Relaxed surfaces of CuGaHg2Te4 (I-42m)

Miller indices refer to the conventional cell with roughly a = 6.2 Å, c = 12.7 Å. A slab's termination, or an adsorbate's site, needn't be the most stable one. Unless it was free, the lattice is the bulk crystal's, which may come from another functional.

A (001) slab (2 Cu, 2 Ga, 4 Hg and 8 Te atoms), relaxed in r2SCAN+rVV10 with the first 8 atoms held:
16
Lattice="6.2135 0 0 0 6.2135 0 0 0 25.5285" pbc="T T F"
Hg 3.107 0 10.301
Hg 0 3.107 10.301
Te 4.629 1.584 12.055
Te 1.584 4.629 12.055
Ga 0 0 13.473
Cu 3.107 3.107 13.473
Te 1.584 1.584 14.89
Te 4.629 4.629 14.89
Ga 3.107 3.107 6.458
Cu 0 0 8.202
Te 1.694 1.694 8.514
Te 4.519 4.519 8.514
Hg 3.107 0 16.689
Hg 0 3.107 16.689
Te 5.231 0.983 18.389
Te 0.983 5.231 18.389

A (110) slab (3 Cu, 3 Ga, 6 Hg and 12 Te atoms), relaxed in r2SCAN+rVV10 with the first 8 atoms held:
24
Lattice="7.716 0 0 -2.7124 7.2236 0 0 0 25.2876" pbc="T T F"
Ga 0 0 11.524
Te 0.11 2.649 11.524
Cu 2.502 3.612 11.524
Te 2.563 6.189 11.524
Hg 3.858 0 13.72
Te 3.667 2.805 13.677
Hg -1.356 3.612 13.72
Te -1.547 6.416 13.764
Te 0.029 2.628 6.869
Te 2.554 6.272 6.869
Cu 7.353 0.251 7.699
Ga 2.162 3.847 7.698
Hg -1.258 3.552 9.193
Hg 1.236 7.153 9.193
Te -1.499 6.383 9.341
Te 3.737 2.756 9.444
Te 0.077 2.525 15.907
Ga 2.506 3.609 15.925
Te 2.667 6.263 15.907
Cu -2.587 7.137 16.037
Hg 3.422 0.092 17.503
Hg 6.121 3.988 17.503
Te 3.626 2.833 18.136
Te -1.72 6.536 18.375

A (102) slab (5 Cu, 5 Ga, 10 Hg and 20 Te atoms), relaxed in r2SCAN+rVV10:
40
Lattice="6.2135 0 0 0 17.7585 0 0 0 23.4168" pbc="T T F"
Te 1.662 13.122 6.842
Te 1.694 4.224 7.046
Te 1.427 0.112 7.196
Te 1.336 9.008 7.19
Hg 2.74 15.453 7.74
Hg 2.71 6.728 7.803
Cu 2.708 11.044 7.79
Ga 2.818 2.09 7.98
Hg 0.318 13.307 9.247
Te 4.738 11.066 9.284
Hg 0.105 4.458 9.401
Ga 0.057 8.935 9.47
Cu 0.179 17.697 9.453
Te 4.841 2.036 9.554
Te 4.846 15.641 9.556
Te 4.74 6.76 9.671
Te 1.649 8.801 11.617
Hg 3.132 11.199 11.552
Te 1.611 17.643 11.613
Cu 3.158 6.705 11.708
Ga 3.312 15.584 11.708
Te 1.649 4.61 11.8
Te 1.611 13.526 11.803
Hg 3.132 2.212 11.865
Te 4.74 6.65 13.745
Ga 0.057 4.475 13.947
Te 4.841 11.374 13.863
Te 4.846 15.528 13.861
Hg 0.105 8.953 14.016
Cu 0.179 13.472 13.964
Te 4.738 2.345 14.133
Hg 0.318 0.103 14.169
Ga 2.818 11.32 15.436
Cu 2.708 2.366 15.627
Hg 2.71 6.683 15.614
Hg 2.74 15.716 15.677
Te 1.336 4.402 16.227
Te 1.427 13.298 16.221
Te 1.694 9.187 16.371
Te 1.662 0.288 16.575

A (101) slab (6 Cu, 6 Ga, 12 Hg and 24 Te atoms), relaxed in r2SCAN+rVV10:
48
Lattice="6.2135 0 0 0 14.1259 0 0 0 31.0004" pbc="T T F"
Te 0.997 4.986 7.584
Te 4.429 12.044 7.714
Cu 0.016 13.555 8.339
Te 1.919 0.786 9.017
Hg 2.987 3.98 8.954
Te 4.632 7.631 8.984
Hg 5.878 10.095 9.059
Ga 0.054 5.767 9.87
Ga 3.159 12.767 9.899
Te 1.623 10.799 10.837
Te 4.798 3.728 10.881
Hg 0.141 1.272 11.095
Hg 3.255 8.497 11.246
Te 1.652 6.282 11.929
Te 4.736 13.304 11.977
Cu 3.123 4.311 12.757
Cu 0.04 11.386 12.788
Te 1.529 2.392 13.381
Te 4.719 9.442 13.473
Hg 0.005 7.122 14.036
Hg 3.108 0.184 14.057
Te 1.568 12.031 14.743
Te 4.618 4.937 14.758
Ga 0.012 2.959 15.488
Ga 3.118 10.03 15.513
Te 1.511 8.052 16.242
Te 4.675 0.959 16.258
Hg 0.002 12.806 16.944
Hg 3.111 5.868 16.965
Te 1.613 3.548 17.528
Te 4.636 10.598 17.62
Cu 3.147 1.604 18.213
Cu 0.017 8.678 18.243
Te 1.629 13.811 19.024
Te 4.759 6.707 19.072
Hg 0.148 4.492 19.754
Hg 3.248 11.718 19.905
Te 1.692 9.262 20.119
Te 4.73 2.19 20.163
Ga 0.052 0.222 21.101
Ga 3.161 7.222 21.13
Hg 2.771 2.895 21.941
Te 1.525 5.358 22.017
Hg 6.094 9.01 22.047
Te 5.026 12.203 21.983
Cu 3.122 13.56 22.662
Te 1.322 0.945 23.286
Te 4.104 8.004 23.417
